Relaxed structures from a DFT study of Sb on Ga's site at the extrinsic stacking fault on (0001) in GaN (P63mc)

They can include metastable forms and reference structures, such as a clean host or a free molecule. Learned potentials proposed many of the starting structures, and made any amorphous part.

A guest at one site (Ga131N132Sb), relaxed in r2SCAN:
264
Lattice="9.551 -5.5143 0 0 11.0286 0 0 0 28.5262" pbc="T T T"
Ga 7.948 -2.765 0.009
Ga 6.395 -0.021 -0.002
Ga 1.605 2.75 0.009
Ga 3.158 5.493 -0.002
Sb 0 10.829 0.057
N 4.78 -2.749 1.946
N 3.187 0.008 1.944
N 4.773 2.766 1.946
N 7.954 2.785 1.942
N 0.001 5.536 1.948
N 6.365 5.522 1.944
N 1.598 8.299 1.942
N 7.961 -2.737 1.96
N 6.371 0.013 1.951
N 1.592 2.778 1.96
N 3.181 5.528 1.951
N 0.001 0.079 2.273
Ga 6.37 -3.667 2.598
Ga 4.782 -0.91 2.594
Ga 7.959 -0.895 2.599
Ga 3.183 1.847 2.598
Ga 6.367 1.852 2.592
Ga 1.594 4.619 2.599
Ga 4.77 4.604 2.594
Ga 0.001 7.38 2.585
Ga 3.186 7.366 2.592
Ga 1.618 -0.908 2.662
Ga 0.001 1.923 2.689
Ga 7.935 4.607 2.662
N 4.779 -0.905 4.546
N 7.958 -0.898 4.55
N 6.367 1.852 4.545
N 1.594 4.617 4.55
N 4.773 4.609 4.546
N 0.001 7.372 4.542
N 3.186 7.366 4.545
N 6.37 -3.662 4.551
N 1.615 -0.915 4.598
N 0.001 1.899 4.626
N 3.183 1.852 4.551
N 7.938 4.6 4.598
Ga 4.775 -2.743 5.19
Ga 7.947 -2.726 5.22
Ga 0.001 0.025 5.177
Ga 3.197 0.017 5.209
Ga 6.367 0.017 5.19
Ga 1.606 2.788 5.22
Ga 4.777 2.772 5.189
Ga 7.957 2.762 5.206
Ga 0.001 5.533 5.189
Ga 3.185 5.531 5.19
Ga 6.355 5.531 5.209
Ga 1.595 8.276 5.206
N 4.774 -2.744 7.141
N 0.001 0.014 7.139
N 6.367 0.013 7.141
N 4.778 2.771 7.141
N 0.001 5.526 7.141
N 3.185 5.528 7.141
N 7.951 -2.739 7.162
N 3.19 0.016 7.154
N 1.602 2.775 7.162
N 7.96 2.764 7.152
N 6.362 5.53 7.154
N 1.592 8.278 7.152
Ga 6.362 -3.662 7.793
Ga 1.591 -0.906 7.778
Ga 4.779 -0.908 7.786
Ga 7.959 -0.902 7.789
Ga 6.367 1.849 7.786
Ga 0.001 1.851 7.78
Ga 3.19 1.852 7.793
Ga 1.594 4.613 7.789
Ga 4.774 4.606 7.786
Ga 7.962 4.608 7.778
Ga 0.001 7.361 7.789
Ga 3.186 7.364 7.786
N 6.366 -3.668 9.739
N 1.593 -0.911 9.73
N 4.778 -0.912 9.735
N 7.96 -0.907 9.737
N 0.001 1.847 9.732
N 3.186 1.847 9.739
N 6.367 1.846 9.734
N 1.592 4.607 9.737
N 4.775 4.603 9.735
N 7.96 4.604 9.73
N 0.001 7.36 9.737
N 3.186 7.361 9.734
Ga 4.776 -2.749 10.374
Ga 7.961 -2.748 10.369
Ga 0.001 0.008 10.367
Ga 3.184 0.007 10.37
Ga 6.368 0.009 10.373
Ga 1.592 2.766 10.369
Ga 4.777 2.765 10.374
Ga 7.959 2.766 10.369
Ga 0.001 5.524 10.374
Ga 3.185 5.523 10.373
Ga 6.368 5.521 10.37
Ga 1.593 8.281 10.369
N 4.776 -2.753 12.324
N 7.96 -2.753 12.321
N 0.001 0.004 12.319
N 3.184 0.004 12.321
N 6.368 0.004 12.323
N 1.592 2.761 12.321
N 4.777 2.761 12.324
N 7.96 2.761 12.321
N 0.001 5.518 12.324
N 3.185 5.519 12.323
N 6.368 5.518 12.321
N 1.593 8.276 12.321
Ga 7.96 -4.592 12.959
Ga 3.184 -1.834 12.961
Ga 6.368 -1.835 12.961
Ga 1.592 0.923 12.959
Ga 4.775 0.922 12.961
Ga 7.96 0.923 12.961
Ga 0.001 3.679 12.961
Ga 3.184 3.68 12.961
Ga 6.369 3.68 12.961
Ga 1.593 6.438 12.961
Ga 4.777 6.437 12.961
Ga 0.001 9.194 12.96
N 7.96 -4.596 14.91
N 3.184 -1.838 14.912
N 6.368 -1.839 14.911
N 1.592 0.918 14.91
N 4.776 0.919 14.912
N 7.96 0.919 14.912
N 0.001 3.675 14.911
N 3.184 3.676 14.911
N 6.368 3.676 14.912
N 1.592 6.433 14.912
N 4.777 6.433 14.912
N 0.001 9.19 14.911
Ga 6.369 -3.677 15.55
Ga 4.776 -0.92 15.55
Ga 7.96 -0.92 15.549
Ga 0.001 1.837 15.55
Ga 3.184 1.837 15.55
Ga 6.368 1.837 15.549
Ga 1.592 4.594 15.549
Ga 4.776 4.595 15.55
Ga 3.184 7.351 15.549
Ga 1.592 -0.92 15.55
Ga 7.96 4.595 15.55
Ga 0.001 7.352 15.551
N 4.776 -0.923 17.5
N 7.96 -0.925 17.499
N 0.001 1.832 17.501
N 3.183 1.833 17.501
N 6.368 1.833 17.499
N 1.592 4.589 17.499
N 4.776 4.591 17.5
N 7.96 4.591 17.502
N 0.001 7.347 17.502
N 3.184 7.347 17.499
N 6.369 7.347 17.501
N 1.592 10.105 17.502
Ga 7.961 -2.762 18.142
Ga 3.184 -0.005 18.142
Ga 6.369 -0.006 18.14
Ga 1.591 2.752 18.142
Ga 4.776 2.752 18.138
Ga 7.959 2.752 18.141
Ga 0.001 5.507 18.14
Ga 3.183 5.508 18.14
Ga 6.368 5.509 18.142
Ga 1.593 8.266 18.141
Ga 4.776 8.266 18.138
Ga 0.001 11.023 18.143
N 7.962 -2.766 20.091
N 3.185 -0.008 20.092
N 6.371 -0.011 20.087
N 1.59 2.748 20.091
N 4.776 2.748 20.085
N 7.958 2.748 20.09
N 0.001 5.502 20.088
N 3.181 5.503 20.087
N 6.367 5.506 20.092
N 1.594 8.262 20.09
N 4.776 8.262 20.085
N 0.001 11.02 20.093
Ga 4.78 -0.931 20.724
Ga 7.961 -0.929 20.732
Ga 0.001 1.828 20.733
Ga 3.184 1.833 20.724
Ga 6.365 1.826 20.725
Ga 1.591 4.585 20.732
Ga 4.772 4.584 20.724
Ga 7.959 4.585 20.728
Ga 0.001 7.339 20.72
Ga 3.187 7.34 20.725
Ga 6.368 7.347 20.725
Ga 1.593 10.1 20.728
N 4.784 -0.935 22.67
N 7.962 -0.934 22.683
N 0.001 1.823 22.686
N 3.185 1.835 22.671
N 6.361 1.82 22.672
N 1.59 4.58 22.683
N 4.768 4.579 22.67
N 7.955 4.581 22.68
N 0.001 7.331 22.665
N 3.191 7.334 22.672
N 6.368 7.349 22.671
N 1.597 10.095 22.68
Ga 7.958 -2.771 23.323
Ga 3.2 -0.004 23.294
Ga 6.37 -0.016 23.322
Ga 1.594 2.743 23.323
Ga 4.777 2.746 23.321
Ga 7.958 2.73 23.298
Ga 0.001 5.499 23.324
Ga 3.182 5.499 23.322
Ga 6.352 5.511 23.294
Ga 1.594 8.244 23.298
Ga 4.775 8.26 23.321
Ga 0.001 11.01 23.315
N 3.219 0.007 25.231
N 7.957 2.717 25.24
N 6.333 5.521 25.231
N 1.595 8.231 25.24
N 7.962 -2.779 25.28
N 6.377 -0.021 25.273
N 1.591 2.736 25.28
N 4.78 2.746 25.274
N 0.001 5.496 25.276
N 3.176 5.494 25.273
N 4.772 8.26 25.274
N 0.001 10.991 25.279
Ga 7.903 4.561 25.826
Ga 1.65 10.075 25.826
Ga 4.784 -0.932 25.917
Ga 7.965 -0.937 25.921
Ga 0.001 1.808 25.898
Ga 3.19 1.825 25.915
Ga 6.368 1.817 25.916
Ga 1.588 4.578 25.921
Ga 4.768 4.583 25.917
Ga 0.001 7.34 25.906
Ga 3.184 7.332 25.916
Ga 6.362 7.339 25.915
N 1.851 -1.012 27.721
N 7.701 4.502 27.721
N 4.837 -0.939 27.869
N 7.98 -0.939 27.876
N 0.001 1.811 27.876
N 3.186 1.828 27.874
N 6.352 1.797 27.871
N 1.572 4.575 27.876
N 4.716 4.575 27.869
N 3.2 7.312 27.871
N 6.366 7.342 27.874
N 0.001 7.358 27.866
Ga 3.271 -0.006 28.51
Ga 4.777 2.748 28.515
Ga 7.926 2.734 28.504
Ga 0.001 5.515 28.52
Ga 6.281 5.508 28.51
Ga 1.626 8.249 28.504
Ga 4.775 8.262 28.515
